Relaxed structures from a DFT study of gaseous Mg(allyl); name: (allyl)magnesium

They can include metastable forms and fragments. An ion may have rearranged or come apart. Learned potentials proposed many of the starting structures.

The neutral form of Mg(allyl) (3 C, 5 H and 1 Mg atoms, doublet), relaxed in ωB97X-D3(BJ):
9
pbc="F F F"
Mg -0.25 -1.334 1.246
C -0.36 0.902 0.795
C 0.462 0.297 -0.164
C 0.126 -0.815 -0.947
H -1.443 0.871 0.655
H 0.012 1.732 1.381
H 1.521 0.554 -0.121
H 0.852 -1.235 -1.629
H -0.92 -0.973 -1.215

The cation of Mg(allyl) (3 C, 5 H and 1 Mg atoms, charge +1, singlet), relaxed in ωB97X-D3(BJ):
9
pbc="F F F"
Mg -0.433 -1.295 1.115
C -1.223 0.008 -0.264
C 0.1 0.584 0.047
C 1.244 -0.164 0.105
H -1.245 -0.532 -1.214
H -2.069 0.676 -0.159
H 0.145 1.607 0.418
H 2.205 0.254 0.369
H 1.277 -1.138 -0.417

The anion of Mg(allyl) (3 C, 5 H and 1 Mg atoms, charge -1, singlet), relaxed in ωB97X-D3(BJ):
9
pbc="F F F"
Mg -0.263 -1.648 1.517
C -0.365 0.986 0.729
C 0.444 0.32 -0.187
C 0.123 -0.739 -1.033
H -1.449 0.917 0.669
H 0.041 1.769 1.358
H 1.512 0.547 -0.114
H 0.873 -1.172 -1.685
H -0.915 -0.981 -1.254
